Relaxed structures from a DFT study of Na on Ge's site in GeSi3 (P-4m2)

They can include metastable forms and reference structures, such as a clean host or a free molecule. Learned potentials proposed many of the starting structures, and made any amorphous part.

A periodic cell (Ge11NaSi36, charge -3), relaxed in r2SCAN:
48
Lattice="-3.8855 -7.7711 -5.4926 3.8855 -7.7711 5.4926 -7.7711 3.8855 5.4926" pbc="T T T"
Si -5.772 -5.745 -2.788
Si -1.974 -5.741 -2.772
Si -1.95 -11.646 -1.457
Si -5.823 -7.685 -1.444
Si -1.92 -7.694 -1.449
Si -5.829 -3.827 -1.423
Si -1.931 -3.808 -1.443
Ge -7.807 -3.827 -0.082
Ge -0.034 -11.805 0.008
Ge -3.881 -11.643 -0.017
Ge -7.766 -7.741 -0.03
Ge -3.865 -7.744 -0.04
Ge -3.865 -3.853 -0.028
Na -0.014 -0.893 0.439
Si 0.029 -13.798 1.343
Si -0.001 -9.802 1.327
Si -7.774 -5.765 1.342
Si 0.009 -5.839 1.335
Si -3.887 -1.889 1.335
Si -3.893 -9.688 1.37
Si -3.883 -5.806 1.37
Si -7.8 -1.912 1.371
Si 0.008 -2.997 2.182
Si -5.819 -9.697 2.722
Si -1.932 -9.676 2.705
Si 1.901 -9.639 2.714
Si -5.84 -5.783 2.721
Si -1.928 -5.793 2.706
Si -5.826 -1.882 2.695
Si -9.659 -5.774 2.763
Si -1.995 -1.883 2.755
Si -1.952 -7.73 4.049
Si -5.805 0.083 4.014
Si -5.955 -11.578 4.11
Si -5.874 -7.748 4.061
Si 2.067 -7.729 4.066
Si -5.815 -3.834 4.055
Si -1.946 -3.847 4.06
Ge 0.046 -7.732 5.382
Ge -7.751 -0.013 5.422
Ge -3.911 -7.737 5.456
Ge -7.761 -3.937 5.461
Ge -3.885 -3.883 5.495
Si -3.9 -5.819 6.897
Si 0.022 -5.823 6.865
Si -3.893 -1.914 6.872
Si -1.912 -5.714 8.206
Si -5.851 -1.937 8.202

A periodic cell (Ge11NaSi36, charge -1), relaxed in r2SCAN:
48
Lattice="-3.8855 -7.7711 -5.4926 3.8855 -7.7711 5.4926 -7.7711 3.8855 5.4926" pbc="T T T"
Si -3.94 -5.99 -3.936
Si -1.982 -9.723 -2.666
Si -5.91 -5.844 -2.692
Si -1.962 -5.805 -2.687
Si -1.993 -11.726 -1.4
Si -1.948 -7.757 -1.375
Si -5.88 -3.881 -1.35
Si -1.981 -3.832 -1.371
Si -5.888 -7.765 -1.335
Ge -0.058 -11.826 0.024
Ge -3.895 -7.763 0.001
Ge -0.028 -7.786 0.025
Ge -3.915 -3.886 0.033
Ge -0.049 -3.741 0.034
Ge -7.806 -3.899 0.074
Si -0.046 -9.799 1.401
Si -3.922 -9.728 1.4
Si -3.935 -5.841 1.416
Si -0.054 -5.79 1.408
Si -7.826 -1.927 1.423
Si -3.93 -1.931 1.41
Si -7.846 -5.85 1.457
Si -0.06 -1.803 1.552
Si -5.883 -9.664 2.696
Si 1.885 -9.707 2.716
Si 1.857 -5.887 2.75
Si -1.983 -9.731 2.755
Si -5.888 -5.841 2.777
Si -1.989 -5.836 2.756
Si -5.881 -1.929 2.767
Si -2.021 -1.921 2.807
Si -4.793 -11.661 3.3
Si -5.875 -7.801 4.112
Si -1.924 -7.792 4.078
Si 2.057 -7.815 4.089
Si -5.87 -3.886 4.094
Si -1.978 -3.9 4.105
Si -5.879 0.018 4.115
Na -6.959 -11.7 4.959
Ge 0.07 -7.827 5.412
Ge -3.891 -7.799 5.461
Ge -3.924 -3.904 5.499
Ge -0.037 -3.919 5.508
Ge -3.949 -0.004 5.537
Si -3.938 -5.871 6.873
Si -0.019 -5.91 6.852
Si -3.97 -1.963 6.903
Si -1.962 -5.907 8.158

A periodic cell (Ge11NaSi36, charge -1, atomic moments summing to 0.8 μB), relaxed in r2SCAN:
48
Lattice="-3.8855 -7.7711 -5.4926 3.8855 -7.7711 5.4926 -7.7711 3.8855 5.4926" pbc="T T T"
Si -5.82 -5.777 -2.767
Si -1.958 -11.624 -1.446
Si -5.831 -7.714 -1.424
Si -1.923 -7.717 -1.425
Si -5.849 -3.834 -1.423
Si -1.965 -3.827 -1.426
Ge -3.89 -11.626 -0.02
Ge -3.873 -7.737 -0.029
Ge -3.894 -3.859 -0.013
Ge -7.827 -3.836 -0.043
Na 0.025 -0.742 0.566
Si 0.008 -5.796 1.349
Si 0.023 -13.55 1.419
Si -3.884 -9.681 1.369
Si 0.01 -9.736 1.354
Si -7.78 -5.783 1.358
Si -3.883 -5.804 1.38
Si -7.777 -1.898 1.367
Si -3.881 -1.901 1.353
Si 0.003 -2.978 2.155
Si -5.836 -9.654 2.694
Si -1.932 -9.683 2.708
Si -5.835 -5.776 2.714
Si -1.927 -5.785 2.712
Si -9.697 -1.888 2.74
Si -5.821 -1.893 2.7
Si -9.662 -5.773 2.767
Si -2.002 -1.908 2.778
Si -5.894 -11.583 4.018
Si -5.842 -7.727 4.049
Si -1.918 -7.733 4.04
Si 2.042 -7.715 4.031
Si -5.822 0.067 4.018
Si -1.967 -3.859 4.088
Si -5.821 -3.839 4.054
Ge -3.88 -7.739 5.441
Ge 0.062 -7.732 5.43
Ge -7.768 0.03 5.405
Ge -7.783 -7.808 5.456
Ge -7.751 -3.889 5.471
Ge -3.907 -3.878 5.5
Ge -3.9 0.04 5.458
Si -3.909 -5.824 6.872
Si 0.009 -5.793 6.861
Si -3.901 -1.902 6.852
Si -5.843 -5.797 8.213
Si -1.944 -5.765 8.186
Si -5.836 -1.895 8.197

A periodic cell (Ge11NaSi36, charge +1), relaxed in r2SCAN:
48
Lattice="-3.8855 -7.7711 -5.4926 3.8855 -7.7711 5.4926 -7.7711 3.8855 5.4926" pbc="T T T"
Si -5.769 -5.857 -2.724
Si -1.946 -11.682 -1.366
Si -5.778 -7.785 -1.372
Si -1.918 -7.788 -1.373
Si -5.767 -3.904 -1.375
Si -1.928 -3.9 -1.386
Ge -3.874 -11.653 0.036
Ge -7.724 -7.782 0.013
Ge -3.845 -7.782 0.039
Ge -7.72 -3.906 0.032
Ge -3.838 -3.898 0.032
Si -3.851 -9.723 1.444
Si -7.72 -5.856 1.42
Si -3.844 -5.841 1.432
Si 0.023 -5.824 1.422
Si -3.836 -1.953 1.414
Si -7.721 -1.95 1.42
Si 0.074 -13.581 1.46
Si 0.037 -9.687 1.467
Si 0.068 -2.037 1.49
Si -5.778 -1.952 2.748
Si -5.81 -9.724 2.783
Si -1.916 -9.726 2.796
Si -9.651 -5.841 2.777
Si -5.79 -5.845 2.765
Si -1.909 -5.848 2.785
Si -9.65 -1.967 2.774
Si -1.9 -1.944 2.767
Si 0.949 -7.79 3.325
Si -5.71 -11.685 4.082
Si -5.826 -7.78 4.109
Si -1.975 -7.787 4.143
Si -5.795 -3.893 4.08
Si -1.912 -3.902 4.115
Si -5.767 -0.02 4.088
Na 3.197 -7.807 4.918
Ge -7.728 0.046 5.445
Ge -7.764 -7.827 5.492
Ge -3.911 -7.793 5.514
Ge -0.041 -7.771 5.534
Ge -7.728 -3.881 5.481
Ge -3.865 -3.897 5.496
Si -3.832 -5.847 6.883
Si 0.053 -5.819 6.927
Si -3.839 -1.958 6.89
Si -5.752 -5.907 8.204
Si -5.791 -1.876 8.177
Si -1.907 -5.851 8.25

A periodic cell (Ge11NaSi36, charge +1, atomic moments summing to 0.8 μB), relaxed in r2SCAN:
48
Lattice="-3.8855 -7.7711 -5.4926 3.8855 -7.7711 5.4926 -7.7711 3.8855 5.4926" pbc="T T T"
Si -5.804 -5.842 -2.697
Si -1.944 -11.697 -1.385
Si -5.809 -7.779 -1.357
Si -1.902 -7.78 -1.374
Si -5.797 -3.89 -1.358
Si -1.933 -3.88 -1.37
Ge -3.868 -11.663 0.021
Ge -7.75 -7.774 0.031
Ge -3.845 -7.767 0.013
Ge -3.857 -3.9 0.037
Ge -7.718 -3.889 0.068
Si 0.007 -9.79 1.381
Si -3.838 -9.71 1.4
Si -7.746 -5.846 1.435
Si -3.857 -5.846 1.43
Si 0 -5.782 1.372
Si -3.848 -1.973 1.441
Si -7.741 -1.93 1.432
Si 0.038 -13.646 1.533
Si 0.035 -1.925 1.532
Si -5.787 -9.707 2.727
Si -1.911 -9.74 2.77
Si -9.669 -5.839 2.793
Si -5.806 -5.847 2.769
Si -1.911 -5.833 2.766
Si -9.662 -1.954 2.79
Si -1.92 -1.95 2.802
Si -5.802 -1.944 2.77
Si 1.131 -7.799 3.48
Si -5.591 -11.667 3.977
Si -5.819 -7.798 4.099
Si -1.937 -7.788 4.11
Si -5.809 -3.898 4.09
Si -1.924 -3.911 4.123
Si -5.792 0.004 4.102
Na 3.382 -7.789 4.938
Ge -7.771 -7.916 5.472
Ge -3.888 -7.792 5.496
Ge -7.737 -3.897 5.5
Ge -3.874 -3.904 5.496
Ge -7.749 0.119 5.468
Ge -0.008 -7.803 5.554
Si -3.849 -5.847 6.879
Si 0.054 -5.834 6.898
Si -3.854 -1.967 6.886
Si -5.816 -5.935 8.162
Si -1.896 -5.859 8.216
Si -5.829 -1.879 8.158

A periodic cell (Ge11NaSi36, charge -2, atomic moments summing to 0.4 μB), relaxed in r2SCAN:
48
Lattice="-3.8855 -7.7711 -5.4926 3.8855 -7.7711 5.4926 -7.7711 3.8855 5.4926" pbc="T T T"
Si -5.79 -5.738 -2.756
Si -1.975 -5.748 -2.753
Si -1.926 -11.629 -1.427
Si -5.822 -7.689 -1.433
Si -1.919 -7.699 -1.433
Si -5.887 -3.823 -1.405
Si -1.96 -3.826 -1.412
Ge -7.896 -3.834 -0.063
Ge 0.002 -11.785 0.025
Ge -3.875 -11.638 -0.015
Ge -3.867 -7.743 -0.03
Ge -3.909 -3.856 -0.009
Na -0.007 -0.841 0.493
Si 0.012 -9.779 1.341
Si -7.79 -5.779 1.345
Si 0.011 -5.819 1.338
Si 0.001 -13.743 1.392
Si -3.882 -9.687 1.372
Si -3.884 -5.81 1.382
Si -7.817 -1.913 1.371
Si -3.873 -1.901 1.356
Si 0.019 -2.991 2.181
Si -5.833 -9.677 2.688
Si -1.924 -9.681 2.713
Si -5.846 -5.793 2.714
Si -1.92 -5.784 2.713
Si -5.834 -1.897 2.688
Si -9.655 -5.774 2.78
Si -1.983 -1.893 2.777
Si -5.991 -11.612 3.995
Si -1.899 -7.732 4.039
Si 2.075 -7.724 3.973
Si -5.824 -3.847 4.047
Si -5.82 0.065 4.005
Si -5.854 -7.754 4.056
Si -1.95 -3.853 4.083
Ge -3.875 -7.758 5.432
Ge 0.111 -7.738 5.41
Ge -7.758 0.013 5.423
Ge -3.891 0.036 5.446
Ge -7.754 -3.92 5.471
Ge -3.901 -3.889 5.488
Si -3.895 -1.907 6.838
Si -3.894 -5.842 6.858
Si 0.046 -5.814 6.86
Si -5.833 -5.812 8.195
Si -1.915 -5.769 8.156
Si -5.83 -1.882 8.185

A periodic cell (Ge11NaSi36, atomic moments summing to 0.4 μB), relaxed in r2SCAN:
48
Lattice="-3.8855 -7.7711 -5.4926 3.8855 -7.7711 5.4926 -7.7711 3.8855 5.4926" pbc="T T T"
Si -5.773 -5.857 -2.699
Si -1.928 -11.707 -1.399
Si -5.792 -7.788 -1.351
Si -1.895 -7.794 -1.364
Si -5.788 -3.899 -1.365
Si -1.93 -3.878 -1.387
Ge -3.848 -11.672 0.02
Ge -7.741 -7.776 0.027
Ge -3.836 -7.78 0.037
Ge -7.734 -3.899 0.043
Ge -3.849 -3.891 0.042
Si -3.833 -9.735 1.425
Si 0.038 -9.746 1.43
Si -7.728 -5.847 1.436
Si -3.835 -5.843 1.438
Si 0.025 -5.771 1.381
Si -3.836 -1.954 1.449
Si -7.729 -1.942 1.428
Si 0.063 -13.691 1.486
Si 0.056 -1.865 1.484
Si -5.787 -9.724 2.757
Si -1.898 -9.739 2.786
Si -5.787 -5.851 2.773
Si -9.662 -5.846 2.786
Si -1.885 -5.848 2.778
Si -9.654 -1.969 2.79
Si -5.789 -1.947 2.767
Si -1.892 -1.95 2.793
Si 0.877 -7.799 3.294
Si -5.733 -11.671 4.073
Si -5.817 -7.799 4.111
Si -1.913 -7.796 4.134
Si -5.793 -3.896 4.089
Si -1.904 -3.913 4.118
Si -5.788 0.004 4.096
Na 3.142 -7.779 4.87
Ge -7.764 -7.898 5.492
Ge -3.878 -7.793 5.498
Ge -7.72 -3.88 5.5
Ge -3.856 -3.901 5.501
Ge -7.746 0.123 5.467
Ge 0.014 -7.791 5.556
Si -3.835 -5.854 6.887
Si 0.066 -5.83 6.925
Si -3.846 -1.958 6.896
Si -5.779 -5.911 8.187
Si -1.888 -5.841 8.233
Si -5.814 -1.89 8.161

A periodic cell (Ge11NaSi36, charge +1, atomic moments summing to 0.8 μB), relaxed in r2SCAN:
48
Lattice="-3.8855 -7.7711 -5.4926 3.8855 -7.7711 5.4926 -7.7711 3.8855 5.4926" pbc="T T T"
Na -3.71 -7.543 -5.231
Si -1.967 -9.735 -2.717
Si -5.95 -5.812 -2.693
Si -1.925 -5.796 -2.696
Si -2.001 -11.695 -1.401
Si -5.867 -7.776 -1.391
Si -1.976 -7.771 -1.408
Si -5.891 -3.86 -1.361
Si -1.976 -3.851 -1.374
Ge -3.909 -7.753 -0.022
Ge -0.029 -7.777 -0.01
Ge -7.836 -3.883 0.03
Ge -3.922 -3.884 0.009
Si -3.908 -9.7 1.356
Si -0.041 -9.742 1.393
Si -7.828 -5.849 1.394
Si -3.925 -5.829 1.392
Si -0.03 -5.83 1.392
Si -7.823 -1.914 1.381
Si -3.941 -1.942 1.385
Si -0.066 -2.193 1.596
Si -0.06 -13.094 1.784
Si -5.856 -9.693 2.666
Si -1.989 -9.728 2.732
Si 1.91 -9.746 2.707
Si -5.876 -5.836 2.726
Si -1.977 -5.821 2.727
Si 1.904 -5.836 2.723
Si -5.883 -1.947 2.725
Si -2.038 -1.952 2.774
Si -5.647 -11.678 3.849
Si -5.843 -7.789 4.048
Si 1.89 -7.805 4.004
Si -1.964 -7.777 4.053
Si -5.874 -3.894 4.064
Si -2.005 -3.905 4.102
Si -5.857 -0.006 4.057
Ge -7.804 -7.799 5.412
Ge -3.911 -7.777 5.447
Ge 0.001 -7.799 5.44
Ge -3.947 -3.906 5.486
Ge -0.052 -3.888 5.483
Ge -7.792 0.022 5.451
Ge -3.937 -0.008 5.483
Si -0.032 -5.858 6.83
Si -3.937 -5.86 6.856
Si -3.939 -1.955 6.864
Si -1.97 -5.882 8.155

A periodic cell (Ge11NaSi36, charge +1, atomic moments summing to 0.8 μB), relaxed in r2SCAN:
48
Lattice="-3.8855 -7.7711 -5.4926 3.8855 -7.7711 5.4926 -7.7711 3.8855 5.4926" pbc="T T T"
Si -5.778 -5.833 -2.742
Si -1.921 -11.686 -1.421
Si -5.792 -7.762 -1.39
Si -1.881 -7.764 -1.408
Si -5.773 -3.881 -1.401
Si -1.916 -3.867 -1.413
Ge -3.846 -11.647 -0.019
Ge -7.734 -7.76 -0.004
Ge -3.825 -7.751 -0.025
Ge -7.694 -3.874 0.026
Ge -3.838 -3.882 -0.002
Si 0.023 -9.788 1.335
Si 0.019 -5.771 1.338
Si -3.814 -9.695 1.36
Si -7.724 -5.831 1.396
Si -3.839 -5.828 1.391
Si -3.83 -1.954 1.404
Si -7.721 -1.917 1.395
Si 0.059 -13.682 1.467
Si 0.058 -1.924 1.522
Si -5.764 -9.692 2.687
Si -1.888 -9.729 2.731
Si -5.785 -5.833 2.732
Si -1.894 -5.82 2.729
Si -9.647 -1.946 2.747
Si -5.783 -1.93 2.737
Si -9.641 -5.825 2.766
Si -1.907 -1.935 2.773
Si 1.147 -7.777 3.451
Si -5.567 -11.645 3.939
Si -5.798 -7.785 4.061
Si -1.915 -7.776 4.071
Si -5.788 -3.884 4.056
Si -1.905 -3.9 4.088
Si -5.774 0.022 4.065
Na 3.42 -7.913 4.861
Ge -7.748 -7.918 5.435
Ge -7.732 0.134 5.432
Ge -3.866 -7.779 5.459
Ge 0.007 -7.779 5.524
Ge -7.716 -3.886 5.466
Ge -3.855 -3.891 5.462
Si -3.835 -5.833 6.845
Si 0.073 -5.814 6.865
Si -3.834 -1.954 6.851
Si -5.807 -5.916 8.124
Si -5.809 -1.864 8.122
Si -1.878 -5.841 8.182

A periodic cell (Ge11NaSi36, atomic moments summing to 0.4 μB), relaxed in r2SCAN:
48
Lattice="-3.8855 -7.7711 -5.4926 3.8855 -7.7711 5.4926 -7.7711 3.8855 5.4926" pbc="T T T"
Na -3.897 -7.714 -4.788
Si -5.871 -5.819 -2.691
Si -1.932 -11.729 -1.389
Si -5.8 -7.791 -1.394
Si -1.91 -7.796 -1.385
Si -1.943 -3.876 -1.37
Si -5.885 -3.885 -1.349
Ge -3.854 -7.791 0.005
Ge -7.871 -3.893 -0.002
Ge -3.898 -3.911 0.016
Si 0.021 -9.762 1.384
Si -3.87 -9.734 1.397
Si -3.863 -5.853 1.404
Si -7.764 -5.849 1.38
Si 0.028 -5.846 1.384
Si -3.866 -1.955 1.375
Si -7.764 -1.95 1.384
Si 0.032 -2.443 1.74
Si 0.032 -13.032 1.82
Si -5.818 -9.756 2.72
Si -1.926 -9.751 2.742
Si -5.817 -5.853 2.728
Si -1.913 -5.847 2.742
Si -5.811 -1.965 2.723
Si -9.636 -5.887 2.816
Si -1.975 -1.987 2.791
Si -9.624 -1.931 2.823
Si -5.938 -11.687 4.044
Si -5.791 -7.812 4.044
Si 2.057 -7.816 4.018
Si -5.8 -0.013 4.046
Si -1.89 -7.802 4.071
Si -5.811 -3.911 4.069
Si -1.954 -3.932 4.127
Ge -7.736 -7.794 5.423
Ge 0.102 -7.8 5.437
Ge -7.741 -0.026 5.435
Ge -3.854 -7.801 5.455
Ge -7.73 -3.911 5.503
Ge -3.898 -3.932 5.515
Ge 0.013 -3.908 5.502
Ge -3.881 -0.024 5.478
Si -3.877 -5.89 6.876
Si 0.017 -5.869 6.862
Si -3.876 -1.965 6.872
Si -5.813 -5.876 8.21
Si -1.926 -5.843 8.209
Si -5.812 -1.98 8.217

A periodic cell (Ge11NaSi36, atomic moments summing to 0.4 μB), relaxed in r2SCAN:
48
Lattice="-3.8855 -7.7711 -5.4926 3.8855 -7.7711 5.4926 -7.7711 3.8855 5.4926" pbc="T T T"
Si -1.936 -9.744 -2.716
Si -5.912 -5.805 -2.698
Si -1.954 -11.714 -1.432
Si -5.825 -7.773 -1.404
Si -1.898 -7.767 -1.425
Si -5.83 -3.849 -1.373
Si -1.924 -3.814 -1.392
Ge -3.848 -7.739 -0.056
Ge -7.752 -3.877 0.045
Ge -3.861 -3.87 0.001
Si -3.866 -9.686 1.327
Si -0.002 -9.756 1.366
Si -7.793 -5.855 1.399
Si -3.878 -5.825 1.376
Si 0.007 -5.79 1.361
Si -7.768 -1.895 1.38
Si -3.88 -1.912 1.36
Si -0.01 -2.033 1.549
Si -0.007 -13.281 1.724
Si -5.818 -9.66 2.633
Si -1.951 -9.718 2.711
Si 1.906 -5.878 2.718
Si -5.832 -5.832 2.714
Si -1.933 -5.817 2.711
Si -5.819 -1.937 2.716
Si -9.639 -1.891 2.803
Si -1.977 -1.947 2.758
Si -5.332 -11.674 3.66
Si -1.896 -7.772 4.042
Si 2.103 -7.806 4.042
Si -5.825 -3.888 4.05
Si -5.816 -7.781 4.055
Si -1.959 -3.898 4.082
Si -5.824 0.004 4.057
Ge -7.778 -7.835 5.433
Ge -3.856 -7.771 5.424
Ge 0.109 -7.804 5.359
Na -7.324 -11.433 5.499
Ge -7.743 -3.881 5.484
Ge -3.896 -3.897 5.473
Ge -0.004 -3.888 5.462
Ge -3.893 -0.006 5.473
Ge -7.755 0.086 5.465
Si -3.918 -5.853 6.843
Si 0.024 -5.881 6.789
Si -3.927 -1.952 6.862
Si -1.921 -5.904 8.109
Si -5.851 -5.818 8.185

A periodic cell (Ge11NaSi36, charge -1), relaxed in r2SCAN:
48
Lattice="-3.8855 -7.7711 -5.4926 3.8855 -7.7711 5.4926 -7.7711 3.8855 5.4926" pbc="T T T"
Si -3.837 -6.101 -3.993
Si -5.788 -5.879 -2.705
Si -1.923 -11.744 -1.437
Si -1.879 -7.798 -1.372
Si -5.819 -3.915 -1.379
Si -1.936 -3.871 -1.411
Si -5.823 -7.797 -1.346
Ge -3.836 -7.793 0.007
Ge -7.803 -3.912 -0.033
Ge -3.868 -3.906 0.019
Si 0.021 -5.745 1.335
Si 0.036 -9.85 1.361
Si -3.831 -9.749 1.383
Si -3.849 -5.861 1.417
Si -7.75 -5.839 1.4
Si -7.744 -1.969 1.381
Si -3.849 -1.97 1.438
Si 0.035 -1.725 1.51
Si -5.755 -9.791 2.718
Si -1.888 -9.774 2.74
Si -1.885 -5.863 2.745
Si -5.816 -1.949 2.748
Si -9.661 -5.852 2.783
Si -5.813 -5.876 2.753
Si -9.651 -1.984 2.774
Si -1.909 -1.959 2.8
Si 0.839 -7.825 3.232
Si -5.91 -11.676 4.105
Si -5.817 -7.855 4.065
Si -1.893 -7.824 4.087
Si -5.804 -3.911 4.065
Si -1.902 -3.937 4.096
Si -5.808 0.028 4.064
Na 3.064 -7.81 4.825
Ge -7.761 -8.032 5.467
Ge -3.871 -7.81 5.454
Ge 0.03 -7.82 5.521
Ge -7.717 -3.909 5.502
Ge -3.86 -3.919 5.473
Ge 0.05 -3.929 5.484
Ge -3.888 -0.021 5.515
Ge -7.759 0.209 5.463
Si -3.819 -5.877 6.86
Si 0.062 -5.864 6.894
Si -3.837 -1.979 6.879
Si -5.794 -5.929 8.131
Si -5.823 -1.918 8.123
Si -1.867 -5.803 8.211

A periodic cell (Ge23NaSi72, atomic moments summing to 0.4 μB), relaxed in r2SCAN:
96
Lattice="7.7711 0 -10.9852 3.8855 11.6566 -5.4926 7.7711 3.8855 10.9852" pbc="T T T"
Si 9.74 9.747 -13.759
Si 9.741 7.779 -12.412
Si 9.71 11.665 -12.382
Si 13.595 11.653 -12.396
Ge 11.661 7.779 -10.992
Ge 11.655 11.661 -10.987
Si 7.769 5.804 -9.607
Si 11.656 5.833 -9.589
Si 7.775 9.708 -9.62
Si 11.661 9.722 -9.586
Si 15.545 13.599 -9.6
Si 7.78 1.945 -9.511
Si 9.704 5.823 -8.264
Si 9.699 9.722 -8.268
Si 13.612 9.716 -8.253
Si 9.727 1.937 -8.235
Si 5.821 1.953 -8.222
Si 5.826 3.892 -6.881
Si 9.713 3.895 -6.9
Si 5.836 7.761 -6.905
Si 9.688 7.785 -6.941
Si 13.596 7.78 -6.915
Si 5.908 11.603 -6.909
Si 9.721 11.658 -6.908
Si 13.597 11.659 -6.91
Ge 11.627 7.792 -5.559
Ge 7.773 3.885 -5.491
Ge 11.663 3.893 -5.511
Ge 3.892 7.802 -5.503
Ge 7.774 7.769 -5.502
Ge 7.789 11.65 -5.476
Ge 11.664 11.659 -5.502
Ge 15.543 11.66 -5.505
Si 3.872 1.931 -4.083
Si 7.775 1.947 -4.082
Si 3.89 5.837 -4.087
Si 7.787 5.835 -4.087
Si 11.641 5.867 -4.135
Si 3.943 9.73 -4.085
Si 7.8 9.706 -4.084
Si 11.663 9.712 -4.118
Si 15.543 9.718 -4.102
Si 11.652 13.606 -4.103
Si 15.552 13.592 -4.082
Si 5.832 5.834 -2.759
Si 13.584 5.9 -2.823
Si 5.849 9.726 -2.755
Si 9.743 9.709 -2.754
Si 13.599 9.715 -2.769
Si 9.723 13.597 -2.756
Si 13.596 13.602 -2.763
Si 5.817 1.949 -2.749
Si 9.723 1.945 -2.745
Si 9.73 5.819 -2.75
Si 12.56 3.887 -2.159
Si 1.932 3.878 -1.406
Si 5.8 3.896 -1.412
Si 9.705 3.887 -1.39
Si 5.832 7.774 -1.407
Si 9.721 7.77 -1.418
Si 13.59 7.781 -1.417
Si 9.709 11.659 -1.417
Si 13.594 11.66 -1.431
Na 14.801 3.94 -0.594
Ge 3.868 3.888 -0.009
Ge 7.739 3.885 -0.019
Ge 11.623 3.889 0.049
Ge 15.529 7.728 -0.019
Ge 7.785 7.773 -0.014
Ge 11.655 7.775 -0.009
Ge 15.546 11.65 -0.038
Ge 7.758 11.656 -0.028
Ge 11.66 11.657 -0.018
Si 3.892 1.949 1.402
Si 7.766 5.833 1.383
Si 11.66 5.851 1.413
Si 7.774 9.725 1.385
Si 11.656 9.723 1.394
Si 11.673 13.602 1.385
Si 5.834 5.838 2.729
Si 9.707 5.834 2.732
Si 9.715 9.715 2.733
Si 13.598 9.705 2.733
Si 9.728 13.538 2.692
Si 13.611 13.584 2.727
Si 5.824 3.895 4.065
Si 9.704 3.894 4.07
Si 9.707 7.776 4.076
Si 9.719 11.653 4.086
Ge 7.763 3.889 5.475
Ge 11.636 3.886 5.48
Ge 7.769 7.774 5.478
Ge 11.637 7.782 5.498
Si 7.772 5.835 6.881
Si 9.715 9.719 8.224
Si 9.687 5.804 8.26

A periodic cell (Ge23NaSi72, charge -1), relaxed in r2SCAN:
96
Lattice="7.7711 0 -10.9852 3.8855 11.6566 -5.4926 7.7711 3.8855 10.9852" pbc="T T T"
Si 9.731 7.749 -12.412
Si 13.615 11.649 -12.36
Si 9.688 11.657 -12.355
Ge 7.756 3.744 -10.951
Ge 11.658 7.771 -10.984
Ge 11.653 11.654 -10.977
Si 7.77 5.768 -9.595
Si 11.655 5.819 -9.586
Si 7.768 9.669 -9.614
Si 11.652 9.711 -9.571
Si 15.539 13.585 -9.594
Si 7.77 1.763 -9.494
Si 9.712 1.935 -8.2
Si 9.708 5.811 -8.248
Si 9.696 9.722 -8.245
Si 13.609 9.718 -8.243
Si 6.862 11.669 -7.648
Si 5.853 3.891 -6.923
Si 9.72 3.887 -6.881
Si 5.833 7.781 -6.891
Si 9.709 7.772 -6.925
Si 13.602 7.774 -6.906
Si 9.741 11.652 -6.871
Si 13.644 11.657 -6.895
Na 4.673 11.634 -6.061
Ge 3.922 3.921 -5.526
Ge 7.772 3.881 -5.488
Ge 11.663 3.883 -5.489
Ge 7.78 7.771 -5.498
Ge 11.645 7.769 -5.52
Ge 3.888 7.906 -5.486
Ge 11.71 11.65 -5.498
Ge 15.578 11.659 -5.49
Ge 7.818 11.654 -5.443
Si 7.764 1.941 -4.074
Si 3.88 1.965 -4.09
Si 7.767 5.83 -4.088
Si 11.646 5.84 -4.111
Si 3.891 5.882 -4.12
Si 7.761 9.697 -4.071
Si 11.67 9.701 -4.101
Si 15.546 9.705 -4.096
Si 11.663 13.592 -4.095
Si 15.541 13.612 -4.098
Si 3.874 9.833 -3.984
Si 1.955 5.817 -2.764
Si 5.819 5.841 -2.752
Si 9.714 5.821 -2.752
Si 9.723 9.702 -2.755
Si 13.602 13.592 -2.751
Si 5.817 1.938 -2.734
Si 9.719 1.944 -2.746
Si 13.554 5.767 -2.746
Si 5.826 9.712 -2.712
Si 13.606 9.679 -2.746
Si 9.721 13.596 -2.747
Si 17.461 13.617 -2.723
Si 1.923 3.88 -1.387
Si 5.827 3.889 -1.407
Si 9.725 3.885 -1.395
Si 13.688 3.883 -1.357
Si 13.611 7.719 -1.413
Si 5.843 7.763 -1.379
Si 9.729 7.763 -1.403
Si 9.715 11.644 -1.413
Si 13.608 11.634 -1.42
Ge 3.881 3.876 -0.006
Ge 7.773 3.884 -0.007
Ge 11.699 3.881 -0.037
Ge 7.795 7.766 0.014
Ge 11.675 7.758 0.001
Ge 7.78 11.647 0.004
Ge 15.567 11.592 -0.038
Ge 11.662 11.658 -0.013
Si 3.877 1.948 1.428
Si 7.781 5.818 1.409
Si 11.657 5.806 1.394
Si 7.79 9.713 1.411
Si 11.658 9.715 1.392
Si 11.619 13.592 1.404
Si 5.831 5.827 2.742
Si 13.601 9.715 2.736
Si 13.596 13.545 2.683
Si 9.674 13.658 2.748
Si 9.726 5.829 2.751
Si 13.585 5.804 2.761
Si 9.731 9.73 2.759
Si 5.835 3.884 4.089
Si 9.716 3.88 4.081
Si 9.725 7.781 4.088
Si 9.732 11.7 4.075
Ge 7.779 3.88 5.493
Ge 11.635 3.884 5.508
Ge 7.772 7.762 5.487
Si 7.728 5.824 6.896
Si 9.69 5.891 8.188
